Relaxed structures: I-42d CuGaS2(110) on Pnma YF3(010)

2 cells of CuGaS2(110) on 3 of YF3(010), with [1-10] along [101]; the film is strained by +4.6% and +1.0% in the plane and −2.0% along its normal. The learned potential PET-MAD placed the film on the substrate, for up to three pairs of terminations. DFT then relaxed up to 6 Å on each side of the interface, with the rest of the substrate held and the rest of the film rigid, and the same atoms of each slab alone.

The interface (24 Cu, 108 F, 24 Ga, 48 S and 36 Y atoms), relaxed in r2SCAN+rVV10:
240
Lattice="4.3396 6.3697 0 -8.6792 6.3697 0 0 0 56" pbc="T T F"
F -0.599 1.006 7.023
F -1.571 4.191 7.023
F 2.769 4.191 7.023
F -4.939 7.376 7.023
F -0.599 7.376 7.023
F -1.571 10.561 7.023
F -3.891 3.318 8.247
F 0.448 3.318 8.247
F -6.954 6.501 8.247
F -2.614 6.501 8.247
F 1.725 6.501 8.247
F -3.891 9.688 8.247
Y -1.828 2.375 8.291
Y -4.68 5.559 8.29
Y -0.341 5.559 8.29
Y -6.168 8.745 8.291
Y -1.828 8.745 8.291
Y -4.68 11.929 8.29
F -0.55 1.052 9.607
F -1.62 4.237 9.609
F 2.72 4.237 9.609
F -4.889 7.422 9.607
F -0.55 7.422 9.607
F -1.62 10.607 9.609
F -2.689 2.14 10.442
F -3.819 5.327 10.442
F 0.52 5.327 10.442
F -7.028 8.51 10.442
F -2.689 8.51 10.442
F -3.819 11.697 10.442
Y 0.273 0.836 11.734
F -0.369 3.051 11.743
Y -2.446 4.021 11.734
Y 1.893 4.021 11.734
F -6.138 6.234 11.743
F -1.799 6.234 11.743
F 2.541 6.234 11.743
Y -4.067 7.206 11.734
Y 0.272 7.206 11.734
F -4.709 9.421 11.743
F -0.369 9.421 11.743
Y -2.447 10.391 11.734
F -2.68 2.127 13.022
F -3.829 5.311 13.022
F 0.511 5.311 13.022
F -7.02 8.496 13.022
F -2.68 8.496 13.022
F -3.829 11.681 13.022
F -0.511 1.058 13.885
F -1.659 4.243 13.885
F 2.68 4.243 13.885
F -4.85 7.428 13.885
F -0.511 7.428 13.885
F -1.659 10.613 13.885
Y -1.898 2.351 15.162
F -3.97 3.319 15.162
F 0.369 3.319 15.162
Y -4.611 5.535 15.162
Y -0.272 5.535 15.162
F -6.879 6.504 15.162
F -2.539 6.504 15.162
F 1.801 6.504 15.162
Y -6.238 8.72 15.162
Y -1.898 8.72 15.162
F -3.97 9.689 15.162
Y -4.611 11.905 15.162
F -0.511 1.058 16.44
F -1.659 4.243 16.44
F 2.68 4.243 16.44
F -4.85 7.428 16.44
F -0.511 7.428 16.44
F -1.659 10.613 16.44
F -2.68 2.127 17.302
F -3.829 5.311 17.302
F 0.511 5.311 17.302
F -7.02 8.496 17.302
F -2.68 8.496 17.302
F -3.829 11.681 17.302
Y 0.272 0.834 18.58
F -0.369 3.051 18.58
Y -2.441 4.019 18.58
Y 1.898 4.019 18.58
F -6.14 6.235 18.58
F -1.801 6.235 18.58
F 2.539 6.235 18.58
Y -4.068 7.204 18.58
Y 0.272 7.204 18.58
F -4.709 9.42 18.58
F -0.369 9.42 18.58
Y -2.441 10.389 18.58
F -2.68 2.127 19.857
F -3.829 5.311 19.857
F 0.511 5.311 19.857
F -7.02 8.496 19.857
F -2.68 8.496 19.857
F -3.829 11.681 19.857
F -0.511 1.058 20.72
F -1.659 4.243 20.72
F 2.68 4.243 20.72
F -4.85 7.428 20.72
F -0.511 7.428 20.72
F -1.659 10.613 20.72
Y -1.915 2.361 22.018
F -3.98 3.323 21.977
F 0.371 3.325 21.959
Y -4.635 5.533 21.999
Y -0.266 5.511 21.991
F -6.852 6.51 21.951
F -2.573 6.5 22.002
F 1.788 6.528 21.995
Y -6.227 8.73 21.998
Y -1.901 8.695 22.012
F -3.947 9.664 22.01
Y -4.59 11.937 21.963
F 2.774 4.284 23.239
F -0.526 1.093 23.262
F -1.666 4.238 23.315
F -4.901 7.38 23.345
F -0.543 7.361 23.285
F -1.61 10.522 23.356
F -3.691 11.724 23.994
F 0.574 5.247 24.08
F -7.058 8.626 24.08
F -2.878 2.216 24.167
F -3.854 5.302 24.164
F -2.64 8.405 24.229
F 2.452 6.548 25.306
Y 0.325 0.928 25.418
Y 2.23 4.201 25.393
Y 0.261 7.098 25.396
F -4.632 9.231 25.37
Y -2.576 10.325 25.444
Y -2.551 4.038 25.464
F -1.769 6.158 25.504
Y -4.118 7.092 25.529
F -0.814 2.825 25.599
F -6.233 6.15 25.624
F -0.387 9.354 25.694
F -4.438 11.468 26.218
F 1.57 2.508 26.503
F 0.692 5.229 26.522
F -3.834 5.279 26.747
F -2.629 8.34 26.832
F -0.265 0.966 27.497
S -5.233 7.62 28.334
S 1.039 7.667 28.269
S -1.085 4.239 28.472
S -2.929 10.726 28.578
Ga -1.212 1.957 28.76
Ga -3.259 8.479 28.799
Cu 0.871 5.469 28.864
Cu -5.365 5.524 28.975
S 2.293 4.367 30.227
Cu -6.382 8.387 30.204
Ga -2.075 5.126 30.321
S -1.979 7.459 30.348
Cu 0.146 8.341 30.276
Ga -4.225 11.607 30.288
S 0.139 1.176 30.418
S -4.194 4.285 30.399
Ga 1.222 5.16 32.142
S -5.318 7.514 32.126
S 1.219 7.503 32.147
Cu -3.159 8.376 32.137
Cu -1.008 2.054 32.211
S -0.942 4.354 32.177
Ga -5.345 5.173 32.189
S -3.164 10.708 32.154
S 0.124 1.158 33.99
S -4.213 4.321 34.003
S 2.297 4.321 34.003
Cu -2.067 5.202 34
S -2.046 7.528 33.99
Ga -6.397 8.349 33.991
Ga 0.112 8.349 33.991
Cu -4.237 11.571 34
Ga -0.975 1.981 35.842
S -0.959 4.323 35.828
Cu -5.321 5.197 35.827
Cu 1.188 5.197 35.827
S -5.301 7.525 35.842
S 1.209 7.525 35.842
Ga -3.144 8.35 35.842
S -3.129 10.692 35.828
S 0.127 1.136 37.679
S -4.216 4.343 37.667
S 2.293 4.343 37.667
Ga -2.058 5.164 37.667
S -2.043 7.506 37.679
Cu -6.406 8.386 37.676
Cu 0.103 8.386 37.676
Ga -4.228 11.534 37.667
Cu -0.982 2.013 39.503
S -0.961 4.34 39.518
Ga -5.314 5.165 39.518
Ga 1.195 5.165 39.518
S -5.299 7.508 39.504
S 1.21 7.508 39.504
Cu -3.151 8.382 39.503
S -3.131 10.71 39.518
S 0.124 1.158 41.343
S -2.046 7.528 41.343
Ga -6.397 8.349 41.344
Ga 0.112 8.349 41.344
S -4.213 4.321 41.355
S 2.297 4.321 41.355
Cu -2.067 5.202 41.352
Cu -4.237 11.571 41.352
Ga -0.975 1.981 43.194
S -0.959 4.323 43.181
Cu -5.321 5.197 43.179
Cu 1.188 5.197 43.179
S -5.301 7.525 43.194
S 1.209 7.525 43.194
Ga -3.144 8.35 43.194
S -3.129 10.692 43.181
S 0.141 1.121 45.023
S -4.224 4.356 45.008
S 2.285 4.356 45.008
Ga -2.057 5.145 45.024
S -2.029 7.49 45.023
Ga -4.227 11.515 45.024
Cu -6.398 8.405 45.074
Cu 0.111 8.405 45.074
S -0.934 4.302 46.852
Ga -5.323 5.215 46.873
Ga 1.186 5.215 46.873
S -5.214 7.535 46.875
S 1.296 7.535 46.875
S -3.103 10.672 46.852
Cu -0.764 1.926 46.994
Cu -2.934 8.296 46.994
Ga -6.83 8.516 48.131
Ga -0.32 8.516 48.131
Cu -2.321 5.455 48.192
Cu -4.491 11.825 48.192
S -4.255 4.319 48.67
S 2.255 4.319 48.67
S 0.099 1.154 48.959
S -2.071 7.524 48.959

The strained slab of I-42d CuGaS2(110) alone (24 Cu, 24 Ga and 48 S atoms), relaxed in r2SCAN+rVV10:
96
Lattice="4.3396 6.3697 0 -8.6792 6.3697 0 0 0 34.56" pbc="T T F"
S -5.337 7.509 6.929
S 1.173 7.509 6.93
S -0.991 4.311 7.186
S -3.16 10.68 7.186
Ga -1.399 2.132 7.734
Cu -5.571 5.437 7.657
Cu 0.939 5.437 7.657
Ga -3.569 8.502 7.734
Cu -6.218 8.32 8.869
Cu 0.291 8.32 8.869
S 0.214 1.155 8.998
S -4.19 4.3 9.021
S 2.32 4.3 9.021
Ga -2.061 5.202 8.987
S -1.956 7.524 8.998
Ga -4.231 11.572 8.987
Cu -0.966 2.019 10.8
S -5.288 7.484 10.847
S 1.221 7.484 10.847
Cu -3.136 8.389 10.8
S -0.974 4.347 10.86
Ga -5.317 5.142 10.856
Ga 1.192 5.142 10.856
S -3.143 10.717 10.86
S 0.122 1.154 12.679
S -4.214 4.317 12.691
S 2.295 4.317 12.691
Cu -2.068 5.198 12.688
S -2.047 7.524 12.679
Ga -6.399 8.345 12.68
Ga 0.111 8.345 12.68
Cu -4.238 11.567 12.688
Ga -0.976 1.977 14.53
S -0.961 4.319 14.517
Cu -5.323 5.194 14.515
Cu 1.187 5.194 14.515
S -5.302 7.521 14.53
S 1.207 7.521 14.53
Ga -3.146 8.346 14.53
S -3.13 10.688 14.517
S 0.126 1.132 16.367
S -4.217 4.339 16.355
S 2.292 4.339 16.355
Ga -2.059 5.161 16.356
S -2.044 7.502 16.367
Cu -6.408 8.383 16.365
Cu 0.102 8.383 16.365
Ga -4.229 11.53 16.356
Cu -0.983 2.009 18.192
S -0.962 4.336 18.207
Ga -5.315 5.162 18.206
Ga 1.194 5.162 18.206
S -5.3 7.504 18.193
S 1.209 7.504 18.193
Cu -3.153 8.378 18.192
S -3.132 10.706 18.207
S 0.122 1.154 20.032
S -4.214 4.317 20.044
S 2.295 4.317 20.044
Cu -2.068 5.198 20.041
S -2.047 7.524 20.032
Ga -6.399 8.345 20.032
Ga 0.111 8.345 20.032
Cu -4.238 11.567 20.041
Ga -0.976 1.977 21.883
S -0.961 4.319 21.869
Cu -5.323 5.194 21.868
Cu 1.187 5.194 21.868
S -5.302 7.521 21.883
S 1.207 7.521 21.883
Ga -3.146 8.346 21.883
S -3.13 10.688 21.869
S 0.139 1.117 23.711
S -4.225 4.352 23.697
S 2.284 4.352 23.697
Ga -2.058 5.141 23.713
S -2.03 7.487 23.711
Ga -4.228 11.511 23.713
Cu -6.399 8.402 23.763
Cu 0.11 8.402 23.763
S -0.935 4.299 25.54
S -3.105 10.668 25.54
Ga -5.324 5.211 25.561
Ga 1.185 5.211 25.561
S -5.215 7.531 25.564
S 1.294 7.531 25.564
Cu -0.766 1.922 25.682
Cu -2.935 8.292 25.682
Ga -6.831 8.512 26.819
Ga -0.322 8.512 26.819
Cu -2.323 5.451 26.88
Cu -4.493 11.821 26.88
S -4.256 4.315 27.358
S 2.254 4.315 27.358
S 0.098 1.15 27.648
S -2.072 7.52 27.648
